Relaxed surfaces of AgCuI2 (I-42d)

Miller indices refer to the conventional cell with roughly a = 6.4 Å, c = 12.5 Å. A slab's termination, or an adsorbate's site, needn't be the most stable one. Unless it was free, the lattice is the bulk crystal's, which may come from another functional.

A (102) slab (10 Ag, 10 Cu and 20 I atoms), relaxed in r2SCAN+rVV10:
40
Lattice="6.3167 0 0 0 17.5429 0 0 0 23.4361" pbc="T T F"
I 4.993 2.187 7.121
I 5.092 6.439 7.146
I 4.76 15.228 7.154
I 4.793 10.641 7.343
Cu 5.936 4.272 8.128
Cu 5.949 8.564 8.184
Ag 5.281 17.454 8.843
Ag 5.261 13.013 8.852
Ag 3.385 6.505 9.323
I 1.852 13.114 9.347
Ag 3.377 2.137 9.393
Cu 3.346 11.006 9.419
Cu 3.542 15.225 9.396
I 1.808 17.291 9.464
I 1.738 8.812 9.551
I 1.569 4.311 9.738
Cu 0.155 17.382 11.425
Ag 0.129 12.956 11.556
I 4.853 15.331 11.635
I 5.07 2.03 11.718
I 4.605 10.801 11.718
I 4.853 6.272 11.801
Ag 0.129 8.646 11.88
Cu 0.155 4.22 12.011
I 1.569 17.292 13.698
I 1.738 12.791 13.885
Ag 3.377 1.922 14.043
I 1.808 4.311 13.972
Cu 3.542 6.377 14.04
Cu 3.346 10.596 14.017
I 1.852 8.489 14.089
Ag 3.385 15.098 14.113
Ag 5.281 4.149 14.593
Ag 5.261 8.589 14.584
Cu 5.949 13.038 15.253
Cu 5.936 17.33 15.308
I 4.793 10.961 16.093
I 4.993 1.873 16.315
I 4.76 6.374 16.282
I 5.092 15.163 16.29

A (001) slab (6 Ag, 6 Cu and 12 I atoms), relaxed in r2SCAN+rVV10 with the first 14 atoms held:
24
Lattice="6.3167 0 0 0 6.3167 0 0 0 32.6576" pbc="T T F"
I 4.738 1.384 11.764
I 1.579 4.933 11.764
Cu 0 0 13.286
Ag 3.158 3.158 13.286
I 1.384 1.579 14.807
I 4.933 4.738 14.807
Ag 3.158 0 16.329
Cu 0 3.158 16.329
I 4.738 1.774 17.85
I 1.579 4.542 17.85
Ag 0 0 19.372
Cu 3.158 3.158 19.372
I 1.774 1.579 20.893
I 4.542 4.738 20.893
I 1.937 1.72 8.597
I 4.38 4.596 8.597
Ag 0 0 9.252
Cu 3.158 0 10.115
Ag 0 3.158 10.082
Cu 3.158 0 22.471
Ag 0 3.158 22.482
Cu 0 0 23.689
I 4.526 1.586 24.035
I 1.791 4.731 24.035

A (111) slab (10 Ag, 10 Cu and 20 I atoms), relaxed in r2SCAN+rVV10 with the first 16 atoms held:
40
Lattice="8.9332 0 0 -4.4666 12.9654 0 0 0 24.4883" pbc="T T F"
I 2.095 4.333 10.345
I 6.838 4.237 10.604
Cu 0 5.713 10.999
Ag 4.467 5.713 10.999
I 4.605 0.706 11.393
I -0.138 0.611 11.652
Ag 2.233 2.087 12.047
Cu 6.7 2.087 12.047
I -2.371 10.046 12.441
I 2.371 9.951 12.7
Ag 0 11.427 13.095
Cu 4.467 11.427 13.095
I 0.138 6.42 13.49
I 4.329 6.325 13.749
Ag -2.233 7.801 14.143
Cu 2.233 7.801 14.143
I -0.138 2.575 7.07
I 4.237 2.172 7.375
Cu 1.984 2.656 8.368
I 2.357 11.649 8.375
I -1.971 11.514 8.547
Ag 0.345 0.293 8.616
Cu 4.66 0.013 8.712
Ag 6.709 1.793 8.828
I 4.646 7.907 9.284
I -0.12 7.806 9.48
Ag 2.246 9.226 9.839
Cu -2.198 9.303 9.872
Ag -0.077 3.61 12.924
Ag 6.708 0.002 14.064
Cu 4.322 3.825 14.18
I 6.573 2.83 14.676
I 2.145 2.776 14.848
Cu 2.338 0.259 15.128
Ag 4.38 9.318 15.378
I 4.562 12.185 15.673
I 0.005 12.135 15.885
Cu -0.181 9.606 16.191
I 1.989 8.394 16.665
I -2.289 8.452 16.897

A (103) slab (16 Ag, 16 Cu and 32 I atoms), relaxed in r2SCAN+rVV10 with the first 22 atoms held:
64
Lattice="11.6957 0 0 3.4116 12.1641 0 0 0 28.0549" pbc="T T F"
Cu 12.181 3.144 11.894
Cu 13.887 9.226 11.894
I 2.93 3.896 12.321
I 4.636 9.978 12.321
Cu 4.628 1.982 12.747
Cu 6.334 8.064 12.747
I 6.967 2.966 13.279
I 8.673 9.048 13.279
Ag 8.77 0.821 13.601
Ag 10.476 6.903 13.601
I 11.32 1.948 14.027
I 13.026 8.03 14.027
Ag 2.922 5.741 14.454
Ag 4.628 11.823 14.454
I 3.872 0.554 14.775
I 5.578 6.636 14.775
Cu 7.064 4.579 15.308
Cu 8.77 10.661 15.308
I 9.509 5.331 15.734
I 11.215 11.413 15.734
Cu 11.206 3.418 16.161
Cu 12.912 9.5 16.161
I 13.18 11.078 6.975
I 4.291 3.829 7.693
I 5.791 9.85 7.965
I 9.819 8.468 8.451
I 8.077 2.307 8.73
Ag 3.113 10.119 8.98
Cu 9.48 0.098 9.141
Cu 5.57 2.204 9.188
Cu 7.412 8.36 9.171
Ag 2.886 2.207 9.437
I 11.916 1.589 9.82
I 2.11 7.525 9.904
Ag 3.931 5.289 10.044
Cu 11.277 7.199 10.047
Ag 5.469 11.621 10.096
I 4.838 0.297 10.745
I 6.464 6.531 10.662
Ag 7.912 4.07 10.829
Ag 9.908 9.752 10.872
I 10.572 5.161 11.389
I 12.304 11.221 11.41
I 1.972 4.207 16.636
I 3.586 10.423 16.658
Ag 5.204 8.118 17.166
Ag 3.551 1.76 17.295
I 7.814 9.375 17.348
I 6.079 3.324 17.373
Cu 2.383 6.335 17.941
Ag 7.976 1.112 17.968
Ag 9.344 7.025 18.018
I 12.1 7.934 18.108
I 10.621 1.984 18.255
Ag 8.762 3.953 18.712
Cu 7.933 11.509 18.762
Cu 6.441 5.321 18.934
Ag 12.537 10.697 18.991
Cu 3.585 11.529 18.963
I 4.362 6.748 19.417
I 2.467 0.569 19.498
I 10.096 11.874 19.994
I 8.349 6.057 20.447
I 14.328 10.69 21.095

A (114) slab (10 Ag, 10 Cu and 20 I atoms), relaxed in r2SCAN+rVV10 with the first 12 atoms held:
40
Lattice="8.9332 0 0 4.4666 10.8092 0 0 0 26.974" pbc="T T F"
I 2.095 2.419 12.152
Ag 6.7 10.412 12.23
Cu 11.166 10.412 12.23
I 6.838 2.191 12.307
I 4.605 5.978 13.409
Ag 4.467 3.162 13.487
Cu 8.933 3.162 13.487
I 8.795 5.75 13.565
Cu 6.7 6.721 14.744
Ag 11.166 6.721 14.744
I 11.029 9.537 14.667
I 6.838 9.309 14.822
I 6.854 9.577 7.153
I 9.081 2.612 8.091
I 4.435 2.244 8.531
Cu 8.309 10.644 8.946
Cu 7.51 8.303 9.237
Ag 1.261 0.392 9.368
I 6.396 6.026 9.517
Cu 2.2 3.061 9.603
I 11.282 5.749 9.634
Ag 6.879 3.122 9.659
Ag 8.866 6.394 10.781
Cu 4.315 6.731 10.941
I 4.282 9.386 11.015
I 9.089 9.418 11.058
Ag 6.665 3.614 15.404
I 9.088 2.172 15.891
I 4.374 1.978 16.067
Ag 4.474 10.143 16.235
Cu 8.927 10.099 16.185
Ag 9.036 7.325 16.813
I 6.582 5.8 17.207
I 2.282 5.503 17.285
Cu 2.281 2.698 17.4
Cu 4.33 6.967 17.534
Ag 6.571 10.769 18.384
I 9.047 9.449 18.626
I 4.269 9.123 18.777
I 1.89 2.3 19.821

A (213) slab (10 Ag, 10 Cu and 20 I atoms), relaxed in r2SCAN+rVV10 with the first 15 atoms held:
40
Lattice="7.5491 0 0 2.6428 13.8752 0 0 0 25.845" pbc="T T F"
I 10.015 13.279 10.964
Ag 3.775 10.784 11.11
I 3.598 1.294 11.472
Cu 7.549 12.941 11.69
I 7.536 3.508 11.837
Cu 1.132 1.222 12.27
I 3.761 5.932 12.488
Ag 4.906 3.379 12.849
I 7.373 8.031 13.282
Ag 1.132 5.536 13.429
I 3.598 9.921 13.79
Cu 4.906 7.693 14.008
I 7.536 12.135 14.155
Cu 8.681 9.849 14.588
I 1.119 0.684 14.806
I 5.271 13.727 7.209
I 6.374 2.436 7.661
Ag 3.742 2.131 8.538
I 2.48 4.607 8.611
Ag 0.994 1.316 9.034
I 6.264 6.368 9.107
Cu 7.583 4.057 9.223
I 2.77 8.774 9.448
Cu 6.108 13.418 9.535
Cu 3.812 6.449 9.854
I 6.509 10.977 10.321
Ag 7.808 8.222 10.391
Ag 4.891 12.006 15.346
Cu 2.455 2.752 15.415
Ag 2.408 7.318 15.355
I 4.943 2.476 15.554
Cu 6.2 4.643 15.754
Ag 6.153 9.416 16.089
Ag 8.955 13.53 16.124
I 1.146 4.74 16.217
I 5.016 6.749 16.52
I 8.84 9.256 17.176
Cu 2.529 11.474 17.744
I 5.024 11.201 17.993
I 8.799 13.327 18.802

A (112) slab (6 Ag, 6 Cu and 12 I atoms), relaxed in r2SCAN+rVV10 with the first 8 atoms held:
24
Lattice="7.5491 0 0 0 8.9332 0 0 0 22.6132" pbc="T T F"
I 1.119 2.371 10.801
I 4.893 8.795 10.801
I 4.73 4.605 11.023
I 0.955 6.562 11.023
Ag 2.264 0 11.812
Ag 6.038 2.233 11.812
Cu 2.264 4.467 11.812
Cu 6.038 6.7 11.812
I 0.103 4.317 7.166
I 3.878 6.849 7.166
I 7.449 0.123 7.503
I 3.674 2.11 7.503
Ag 5.018 4.474 7.965
Ag 1.244 6.692 7.965
Cu 4.982 0.009 8.088
Cu 1.207 2.224 8.088
Ag 7.315 4.491 13.124
Ag 3.541 6.675 13.124
Cu 7.324 0.101 14.276
Cu 3.55 2.132 14.276
I 2.344 4.344 14.537
I 6.119 6.822 14.537
I 6.051 2.243 14.715
I 2.276 8.924 14.715
